Relaxed point defects in TiSi2 (Fddd)

Each is one defect in a periodic cell, named by the atoms that it adds and removes. Nearby atoms may have rearranged, and its site needn't be the most stable one. Unless it was free, the lattice is the bulk crystal's, which may come from another functional.

One Ti vacancy (Si32Ti15), relaxed in r2SCAN:
47
Lattice="-8.2286 4.7774 0 8.2286 4.7774 0 0 -4.7774 -8.5235" pbc="T T T"
Si 1.355 -2.383 -8.496
Si -1.355 2.383 -8.496
Ti 4.114 2.389 -8.52
Si 7.568 1.109 -6.458
Si 0.66 3.669 -6.458
Ti -2.03 -1.224 -6.409
Si 0.711 -1.2 -6.387
Si 3.394 -1.188 -6.4
Ti -6.137 1.197 -6.368
Si -3.394 1.188 -6.4
Si -0.711 1.2 -6.387
Ti 2.03 1.224 -6.409
Si 4.851 1.194 -6.4
Ti -2.091 3.581 -6.368
Si 3.378 3.584 -6.4
Si -1.324 -0.024 -4.261
Si 1.324 0.024 -4.261
Ti 4.114 0.002 -4.262
Si -5.481 2.389 -4.262
Si -2.748 2.389 -4.262
Ti 0.003 2.389 -4.262
Si 2.762 2.389 -4.262
Si 5.467 2.389 -4.262
Ti 8.225 2.389 -4.262
Si -1.324 4.801 -4.263
Si 1.324 4.754 -4.263
Ti 4.114 4.775 -4.262
Ti -2.091 1.197 -2.155
Ti -6.137 3.581 -2.155
Si 0.66 1.109 -2.065
Si 3.378 1.194 -2.123
Si -3.394 3.589 -2.123
Si -0.711 3.578 -2.137
Ti 2.03 3.553 -2.115
Si 4.851 3.584 -2.123
Si 7.568 3.669 -2.065
Ti -2.03 6.002 -2.115
Si 0.711 5.977 -2.137
Si 3.394 5.966 -2.123
Si -1.355 2.394 -0.028
Ti 4.114 2.389 -0.003
Si -5.436 4.777 0
Si -2.778 4.777 0
Ti 0 4.777 0
Si 2.778 4.777 0
Si 5.436 4.777 0
Si 1.355 7.161 -0.028

One Si vacancy (Si31Ti16), relaxed in r2SCAN:
47
Lattice="-8.2286 4.7774 0 8.2286 4.7774 0 0 -4.7774 -8.5235" pbc="T T T"
Si -1.347 2.327 -8.506
Ti -4.073 2.4 -8.516
Si 1.38 2.393 -8.521
Ti -2.049 -1.172 -6.403
Si 0.75 -1.198 -6.396
Si 3.441 -1.203 -6.393
Ti -6.139 1.19 -6.398
Si -3.36 1.193 -6.369
Si -0.72 1.177 -6.41
Ti 2.096 1.191 -6.396
Si 4.862 1.194 -6.394
Si 7.546 1.213 -6.408
Ti -2.02 3.586 -6.393
Si 0.752 3.585 -6.394
Si 3.456 3.604 -6.416
Si -1.316 -0.009 -4.253
Si 1.369 0 -4.261
Ti 4.132 0.005 -4.273
Ti -8.198 2.388 -4.262
Si -5.435 2.388 -4.262
Si -2.765 2.388 -4.262
Ti 0.016 2.388 -4.262
Si 2.802 2.388 -4.262
Si 5.474 2.388 -4.262
Si -1.316 4.786 -4.271
Si 1.369 4.777 -4.263
Ti 4.132 4.771 -4.251
Si -3.36 3.583 -2.155
Ti -2.02 1.191 -2.131
Si 0.752 1.191 -2.13
Si 3.456 1.172 -2.108
Ti -6.139 3.586 -2.127
Si -0.72 3.599 -2.114
Ti 2.096 3.585 -2.128
Si 4.862 3.582 -2.13
Si 7.546 3.564 -2.116
Ti -2.049 5.948 -2.121
Si 0.75 5.974 -2.128
Si 3.441 5.979 -2.131
Ti -4.073 2.376 -0.008
Si -1.347 2.449 -0.018
Si 1.38 2.383 -0.003
Ti -8.197 4.777 0
Si -5.345 4.777 0
Ti 0.058 4.777 0
Si 2.818 4.777 0
Si 5.497 4.777 0
